Relaxed structures from a DFT study of interstitial Ni at the As core of the 30° Shockley partial in GaAs (F-43m)

They can include metastable forms and reference structures, such as a clean host or a free molecule. Learned potentials proposed many of the starting structures, and made any amorphous part.

The defect in the dipole's cell (As288Ga288Ni, charge -2), relaxed in r2SCAN:
577
Lattice="21.4436 -19.6645 0.9696 20.3312 19.6645 -0.8532 0 0 16.0337" pbc="T T T"
As 12.497 9.407 -0.363
Ga 28.731 10.253 -0.291
As 17.195 6.129 -0.188
As 24.156 6.128 -0.154
Ga 19.514 6.94 -0.154
Ga 26.462 6.95 -0.207
As 19.493 9.395 -0.165
As 26.434 9.4 -0.211
Ga 14.83 10.216 -0.236
Ga 21.81 10.213 -0.159
As 14.856 12.677 -0.206
Ga 24.129 13.493 -0.152
Ga 17.247 3.672 -0.123
Ga 24.218 3.675 -0.101
As 21.816 12.667 -0.122
Ga 17.189 13.488 -0.131
As 24.163 15.943 -0.073
Ga 15.103 0.394 0.023
Ga 22.027 0.4 0.043
As 17.25 15.943 -0.044
Ga 19.582 16.776 -0.015
As 12.823 -0.439 0.105
Ga 26.861 -2.858 0.234
Ga 12.936 -2.89 0.267
Ga 10.717 -6.188 0.439
As 10.675 -3.768 0.426
As 31.642 -3.586 0.393
Ga 31.624 -6.069 0.493
As 8.4 -6.98 0.591
Ga 6.136 -2.866 0.722
Ga 33.998 -2.808 0.861
As 6.196 -0.408 0.877
Ga 3.951 0.42 0.964
As 41.204 -0.425 1.115
Ga 38.923 0.411 1.169
As 4.23 2.875 1.209
As 34.158 -0.366 1.279
Ga 6.602 3.666 1.277
As 6.645 6.133 1.377
Ga 34.49 3.748 1.505
As 34.531 6.188 1.534
Ga 8.991 6.919 1.551
Ga 11.33 10.251 1.615
As 11.414 2.8 1.686
As 32.19 2.998 1.673
As 13.688 6.125 1.718
Ga 29.911 7.01 1.669
As 29.893 9.448 1.689
Ga 13.723 3.661 1.792
Ga 27.68 3.686 1.847
As 27.625 6.142 1.788
Ga 16.013 6.941 1.801
As 16.003 9.4 1.782
As 22.965 9.391 1.842
Ga 18.327 10.213 1.836
Ga 25.275 10.211 1.803
As 25.27 12.658 1.836
As 9.494 -0.599 1.885
As 18.429 2.854 1.904
As 25.384 2.858 1.907
Ga 20.74 3.668 1.915
As 20.68 6.122 1.858
Ga 22.992 6.939 1.851
As 18.344 12.67 1.874
Ga 20.666 13.49 1.893
As 23.223 -0.42 2.043
As 30.042 -0.408 1.95
Ga 18.545 0.402 2.05
Ga 25.521 0.405 2.005
As 20.717 15.945 1.979
Ga 23.039 16.779 1.957
As 16.242 -0.415 2.078
Ga 11.656 0.37 2.115
As 18.729 -16.79 2.21
Ga 21.045 -15.961 2.18
As 21.046 -3.687 2.185
Ga 16.386 -2.865 2.203
Ga 23.356 -2.872 2.188
As 21.111 -13.505 2.253
Ga 16.502 -12.668 2.31
Ga 23.434 -12.688 2.266
As 16.507 -10.219 2.33
As 23.455 -10.23 2.29
Ga 18.815 -9.405 2.288
Ga 25.781 -9.42 2.334
As 18.793 -6.954 2.268
As 25.771 -6.961 2.305
Ga 14.147 -6.139 2.34
Ga 21.104 -6.139 2.254
As 14.093 -3.69 2.284
As 28.053 -3.68 2.281
Ga 30.372 -2.821 2.318
Ga 11.872 -9.406 2.45
Ga 28.096 -6.138 2.376
Ga 32.167 0.657 2.374
As 30.453 -10.263 2.483
As 11.846 -6.961 2.462
As 32.794 -6.935 2.534
Ga 9.551 -2.933 2.465
Ga 7.242 -6.181 2.617
As 7.256 -3.75 2.684
Ga 35.135 -6.15 2.756
As 35.189 -3.692 2.843
Ga 37.546 -2.892 2.939
Ga 7.504 0.389 2.856
As 2.84 -0.421 2.977
Ga 0.558 0.416 3.039
As 37.78 -0.438 3.153
Ga 35.501 0.364 3.247
As 7.78 2.827 3.297
As 35.617 2.853 3.458
Ga 10.155 3.578 3.608
As 10.163 6.069 3.596
Ga 33.38 7.001 3.552
As 12.495 9.403 3.647
Ga 31.085 3.854 3.687
As 31.052 6.268 3.676
Ga 12.49 6.925 3.695
Ga 28.741 10.234 3.719
As 14.924 2.845 3.838
As 28.843 2.865 3.838
As 17.19 6.123 3.822
Ga 26.467 6.954 3.798
As 19.492 9.393 3.843
As 26.436 9.403 3.797
Ga 14.826 10.218 3.774
As 14.848 12.682 3.805
As 21.918 2.853 3.928
Ga 17.244 3.666 3.889
Ga 24.219 3.672 3.905
As 24.162 6.126 3.852
Ga 19.51 6.937 3.855
Ga 21.81 10.212 3.85
As 21.82 12.668 3.886
Ga 17.181 13.488 3.881
Ga 24.136 13.492 3.859
As 24.179 15.947 3.938
As 19.757 -0.418 4.045
Ga 22.052 0.401 4.031
Ga 28.915 0.384 3.975
As 17.236 15.944 3.975
Ga 19.567 16.775 3.997
As 26.632 -0.422 4.051
Ga 15.061 0.395 4.083
As 22.188 -16.785 4.177
Ga 17.579 -15.966 4.231
Ga 24.525 -15.962 4.187
As 17.573 -3.689 4.201
As 24.535 -3.695 4.215
Ga 19.873 -2.869 4.175
Ga 26.85 -2.866 4.249
As 12.756 -0.437 4.198
As 17.644 -13.507 4.296
As 24.591 -13.503 4.273
Ga 19.956 -12.687 4.264
Ga 26.927 -12.694 4.338
As 19.972 -10.23 4.289
Ga 15.35 -9.406 4.343
Ga 22.288 -9.414 4.29
As 15.326 -6.96 4.325
As 22.271 -6.959 4.267
Ga 17.629 -6.14 4.27
Ga 24.591 -6.148 4.293
Ga 12.934 -2.883 4.299
As 13.047 -10.228 4.421
As 26.955 -10.228 4.355
As 29.3 -6.936 4.408
As 31.657 -3.584 4.397
Ga 29.289 -9.413 4.459
Ga 10.685 -6.144 4.489
Ga 31.629 -6.068 4.499
As 10.643 -3.688 4.517
As 8.391 -6.989 4.605
Ga 6.171 -2.899 4.731
Ga 34.036 -2.846 4.853
As 6.368 -0.435 4.881
Ga 32.25 0.653 4.857
Ga 4.066 0.411 4.966
As 41.152 -0.425 5.133
Ga 38.866 0.413 5.204
As 4.246 2.873 5.216
As 34.369 -0.432 5.274
Ga 6.601 3.676 5.285
As 6.647 6.139 5.383
Ga 34.511 3.753 5.479
As 34.538 6.191 5.532
As 32.227 2.978 5.635
Ga 8.99 6.923 5.562
Ga 11.328 10.252 5.624
As 11.38 2.773 5.713
As 13.676 6.106 5.73
Ga 29.906 7.011 5.709
As 29.894 9.445 5.714
Ga 13.716 3.636 5.809
Ga 27.672 3.687 5.825
As 27.62 6.142 5.797
Ga 16.006 6.93 5.81
As 15.998 9.391 5.788
Ga 18.325 10.206 5.844
Ga 25.275 10.205 5.814
As 30.24 -0.35 5.946
As 18.441 2.855 5.909
As 25.378 2.857 5.915
Ga 20.749 3.67 5.922
As 20.685 6.123 5.865
Ga 22.996 6.938 5.856
As 22.965 9.39 5.85
As 18.344 12.663 5.879
As 25.264 12.652 5.853
Ga 20.666 13.486 5.899
Ga 18.602 0.404 6.034
Ga 25.486 0.403 6.038
As 20.716 15.942 5.98
Ga 23.037 16.779 5.961
As 16.319 -0.426 6.05
As 23.2 -0.424 6.06
As 18.717 -16.788 6.223
Ga 21.037 -15.96 6.191
As 21.044 -3.689 6.193
Ga 16.415 -2.878 6.202
Ga 23.353 -2.874 6.197
As 21.107 -13.503 6.263
Ga 16.508 -12.667 6.313
Ga 23.43 -12.683 6.276
As 16.509 -10.219 6.337
As 23.455 -10.225 6.299
Ga 18.817 -9.406 6.296
Ga 25.783 -9.412 6.347
As 18.794 -6.955 6.275
As 25.779 -6.951 6.315
Ga 14.169 -6.163 6.339
Ga 21.103 -6.141 6.262
As 14.128 -3.716 6.276
As 28.075 -3.66 6.286
Ga 30.4 -2.783 6.317
Ga 11.626 0.362 6.261
Ga 11.886 -9.448 6.438
As 11.877 -7.015 6.432
Ga 28.106 -6.123 6.383
As 30.452 -10.261 6.492
As 32.789 -6.934 6.545
Ga 7.239 -6.204 6.637
Ga 9.537 -3.011 6.631
As 7.23 -3.769 6.726
Ga 35.129 -6.149 6.775
As 35.171 -3.689 6.877
As 2.851 -0.419 6.937
Ga 37.523 -2.879 6.957
Ga 0.57 0.417 7.006
Ga 7.351 0.414 6.99
As 37.693 -0.418 7.198
As 9.528 -0.624 7.283
Ga 35.403 0.446 7.331
As 7.759 2.842 7.312
As 35.597 2.903 7.478
Ga 10.154 3.584 7.641
As 10.156 6.072 7.608
Ga 33.38 6.981 7.559
Ga 31.085 3.731 7.673
As 31.073 6.18 7.675
Ga 12.488 6.924 7.707
As 12.494 9.402 7.655
Ga 28.731 10.234 7.732
As 14.951 2.846 7.845
As 28.813 2.886 7.837
As 17.197 6.129 7.829
Ga 26.462 6.943 7.81
As 26.433 9.393 7.808
Ga 14.828 10.211 7.781
As 14.853 12.673 7.809
Ga 28.997 0.442 7.91
As 21.921 2.853 7.939
Ga 17.261 3.676 7.893
Ga 24.222 3.674 7.915
As 24.157 6.126 7.862
Ga 19.517 6.941 7.863
As 19.492 9.395 7.852
Ga 21.809 10.21 7.86
As 21.811 12.664 7.897
Ga 17.185 13.485 7.884
Ga 24.124 13.484 7.873
As 26.698 -0.409 8.029
Ga 22.047 0.4 8.05
As 17.243 15.94 7.97
As 24.144 15.935 7.952
Ga 19.574 16.775 7.999
As 12.972 -0.465 8.149
As 19.758 -0.419 8.061
Ga 15.216 0.403 8.053
As 22.191 -16.785 8.181
Ga 17.578 -15.958 8.246
Ga 24.527 -15.962 8.196
As 17.578 -3.694 8.214
As 24.542 -3.686 8.222
Ga 19.876 -2.87 8.185
As 17.64 -13.501 8.308
As 24.591 -13.503 8.277
Ga 19.953 -12.683 8.275
As 19.972 -10.227 8.298
Ga 22.289 -9.41 8.299
As 15.328 -6.97 8.338
As 22.274 -6.955 8.275
Ga 17.63 -6.145 8.279
Ga 24.594 -6.142 8.301
Ga 12.994 -2.927 8.296
Ga 26.86 -2.858 8.25
Ga 26.928 -12.702 8.351
As 13.043 -10.243 8.432
As 26.954 -10.234 8.365
Ga 15.347 -9.417 8.352
As 29.295 -6.937 8.418
As 31.641 -3.585 8.409
Ga 29.287 -9.414 8.469
Ga 10.742 -6.304 8.478
Ga 31.623 -6.068 8.51
As 10.762 -3.9 8.5
As 8.399 -7 8.619
Ga 6.116 -2.897 8.758
Ga 33.998 -2.806 8.877
As 6.149 -0.43 8.927
Ga 3.907 0.431 9.001
As 41.191 -0.425 9.115
Ga 38.913 0.413 9.175
As 4.224 2.878 9.235
As 34.157 -0.364 9.295
Ga 6.598 3.66 9.321
As 6.643 6.128 9.401
Ga 34.489 3.748 9.523
As 34.53 6.187 9.552
Ga 8.987 6.92 9.579
Ga 11.328 10.251 9.632
As 11.433 2.792 9.707
As 32.189 2.997 9.69
As 13.691 6.123 9.735
Ga 29.911 7 9.687
As 29.898 9.435 9.71
As 9.587 -0.633 9.833
Ga 13.746 3.661 9.814
As 27.625 6.137 9.806
Ga 16.017 6.941 9.819
As 16.002 9.4 9.799
Ga 25.279 10.213 9.822
As 18.445 2.858 9.919
As 25.384 2.857 9.924
Ga 20.751 3.674 9.93
Ga 27.68 3.682 9.865
As 20.687 6.127 9.874
Ga 22.998 6.942 9.867
As 22.968 9.394 9.859
Ga 18.326 10.212 9.854
As 18.339 12.668 9.891
As 25.275 12.661 9.857
Ga 20.66 13.487 9.911
As 30.04 -0.407 9.969
Ga 25.521 0.404 10.024
As 20.7 15.941 9.994
Ga 23.017 16.776 9.979
As 16.343 -0.423 10.08
As 23.223 -0.419 10.063
Ga 11.79 0.37 10.105
Ga 18.617 0.408 10.058
As 18.725 -16.788 10.227
Ga 21.04 -15.959 10.198
As 21.048 -3.686 10.204
Ga 16.424 -2.876 10.216
Ga 23.358 -2.871 10.206
As 21.107 -13.502 10.27
Ga 16.502 -12.669 10.328
Ga 23.43 -12.686 10.284
As 16.507 -10.221 10.35
As 23.452 -10.228 10.308
Ga 18.815 -9.406 10.306
As 18.795 -6.954 10.287
As 25.769 -6.959 10.324
Ga 21.105 -6.139 10.272
As 14.139 -3.716 10.305
As 28.051 -3.679 10.299
Ga 30.371 -2.82 10.335
Ga 25.779 -9.419 10.356
Ga 14.172 -6.165 10.352
Ga 28.094 -6.136 10.394
Ga 32.166 0.657 10.392
As 30.45 -10.263 10.501
Ga 11.894 -9.465 10.464
As 11.891 -7.039 10.478
As 32.792 -6.935 10.55
Ga 9.593 -3.027 10.464
Ga 7.249 -6.18 10.645
As 7.262 -3.74 10.714
Ga 35.134 -6.151 10.772
As 35.187 -3.692 10.859
Ga 7.471 0.365 10.882
Ga 37.543 -2.891 10.955
As 2.783 -0.424 10.985
Ga 0.517 0.419 11.044
As 37.78 -0.437 11.166
Ga 35.501 0.366 11.263
As 7.81 2.801 11.312
As 35.614 2.855 11.478
As 10.168 6.063 11.61
Ga 33.383 6.994 11.578
Ga 10.192 3.568 11.651
Ga 31.084 3.852 11.706
As 31.053 6.265 11.696
Ga 12.493 6.928 11.713
As 12.496 9.406 11.662
Ga 28.742 10.237 11.735
As 17.2 6.131 11.838
Ga 26.467 6.955 11.816
As 26.438 9.403 11.815
Ga 14.827 10.22 11.791
As 14.847 12.683 11.821
As 14.95 2.853 11.856
As 21.92 2.855 11.947
As 28.842 2.864 11.857
Ga 17.26 3.676 11.902
Ga 24.22 3.674 11.923
As 24.162 6.128 11.87
Ga 19.517 6.943 11.871
As 19.495 9.397 11.859
Ga 21.811 10.214 11.867
As 21.818 12.668 11.903
Ga 17.18 13.489 11.899
Ga 24.132 13.493 11.877
As 24.168 15.944 11.948
Ga 15.154 0.401 12.046
Ga 28.913 0.383 11.995
As 17.231 15.944 11.992
Ga 19.561 16.775 12.016
As 19.768 -0.415 12.08
As 26.629 -0.421 12.072
Ga 22.06 0.403 12.058
As 22.18 -16.784 12.195
Ga 17.577 -15.964 12.25
Ga 24.518 -15.959 12.216
As 17.581 -3.688 12.23
As 24.533 -3.692 12.235
Ga 19.879 -2.867 12.197
As 12.891 -0.431 12.153
As 17.641 -13.505 12.316
As 24.587 -13.501 12.29
Ga 19.953 -12.685 12.284
As 19.969 -10.228 12.309
Ga 22.286 -9.412 12.308
As 22.269 -6.957 12.287
Ga 17.632 -6.139 12.292
Ga 24.589 -6.146 12.312
Ga 12.95 -2.889 12.288
Ga 26.849 -2.866 12.268
Ga 26.927 -12.702 12.366
As 26.955 -10.234 12.373
Ga 15.352 -9.408 12.365
As 15.332 -6.962 12.354
As 29.299 -6.937 12.424
As 31.657 -3.584 12.415
As 13.053 -10.239 12.456
Ga 29.288 -9.413 12.479
Ga 10.722 -6.188 12.469
Ga 31.629 -6.068 12.516
As 10.686 -3.758 12.505
As 8.408 -6.988 12.622
Ga 6.146 -2.87 12.757
Ga 34.037 -2.846 12.871
As 6.271 -0.415 12.91
Ga 32.252 0.652 12.876
Ga 3.998 0.41 12.968
As 41.141 -0.424 13.153
Ga 38.859 0.412 13.223
As 4.239 2.868 13.233
As 34.373 -0.432 13.293
Ga 6.616 3.632 13.319
As 9.465 -0.53 13.39
As 6.653 6.111 13.397
Ga 34.511 3.754 13.502
As 34.538 6.193 13.561
Ga 8.993 6.914 13.58
Ga 11.328 10.251 13.64
As 11.432 2.796 13.723
As 32.227 2.977 13.654
As 13.694 6.129 13.743
Ga 29.906 7.016 13.726
As 29.895 9.45 13.731
Ga 13.733 3.666 13.822
Ga 27.671 3.689 13.843
As 27.621 6.144 13.815
Ga 16.017 6.945 13.825
As 16.005 9.403 13.805
Ga 25.278 10.216 13.83
As 18.44 2.857 13.929
As 25.377 2.858 13.934
Ga 20.747 3.672 13.941
As 20.686 6.126 13.883
Ga 22.997 6.942 13.873
As 22.968 9.394 13.866
Ga 18.33 10.213 13.861
As 18.346 12.668 13.896
As 25.276 12.663 13.864
Ga 20.666 13.49 13.916
As 30.241 -0.35 13.963
As 20.716 15.943 13.996
Ga 23.036 16.781 13.977
As 16.301 -0.417 14.081
As 23.195 -0.422 14.09
Ga 11.6 0.345 14.106
Ga 18.588 0.405 14.065
Ga 25.483 0.404 14.062
As 18.713 -16.788 14.24
Ga 21.033 -15.959 14.21
As 21.041 -3.687 14.218
Ga 16.403 -2.868 14.221
Ga 23.351 -2.873 14.219
As 21.105 -13.502 14.28
Ga 16.507 -12.664 14.335
Ga 23.429 -12.682 14.294
As 23.455 -10.224 14.316
Ga 18.815 -9.403 14.318
As 18.79 -6.952 14.301
As 25.779 -6.952 14.331
Ga 21.1 -6.139 14.284
As 14.114 -3.697 14.298
As 28.076 -3.66 14.304
Ga 30.4 -2.784 14.334
As 16.507 -10.216 14.363
Ga 25.783 -9.413 14.363
Ga 14.159 -6.145 14.358
Ga 28.106 -6.123 14.4
As 30.452 -10.267 14.506
Ga 11.884 -9.432 14.466
As 11.871 -7 14.461
Ga 9.515 -2.791 14.508
As 32.789 -6.935 14.561
Ga 7.249 -6.164 14.645
As 7.257 -3.732 14.724
Ga 35.129 -6.149 14.793
As 35.173 -3.689 14.895
Ga 37.525 -2.879 14.977
As 2.831 -0.419 14.962
Ga 7.574 0.329 14.98
Ga 0.56 0.417 15.03
As 37.699 -0.419 15.223
As 7.782 2.807 15.337
Ga 35.408 0.443 15.352
As 35.599 2.901 15.497
Ni 9.607 -0.609 15.624
Ga 10.152 3.575 15.637
As 10.167 6.069 15.619
Ga 33.376 6.997 15.585
Ga 31.086 3.735 15.691
As 31.072 6.186 15.693
Ga 12.491 6.93 15.718
Ga 28.999 0.443 15.927
As 14.936 2.849 15.86
As 28.814 2.888 15.854
As 26.701 -0.409 16.047
As 21.915 2.853 15.958
As 19.73 -0.416 16.097
As 22.19 -16.786 16.195
Ga 24.527 -15.961 16.21
As 17.559 -3.683 16.239
As 24.543 -3.686 16.24
Ga 19.862 -2.868 16.208
Ga 17.579 -15.959 16.265
As 17.642 -13.502 16.326
As 24.592 -13.502 16.293
Ga 19.955 -12.684 16.294
As 19.973 -10.227 16.316
Ga 22.29 -9.411 16.317
As 22.275 -6.955 16.293
Ga 17.618 -6.135 16.302
Ga 24.595 -6.142 16.318
Ga 26.933 -12.707 16.359
As 26.956 -10.238 16.377
Ga 15.34 -9.403 16.374
As 15.313 -6.953 16.363
As 29.296 -6.939 16.433
As 13.034 -10.221 16.464
Ga 29.288 -9.416 16.483
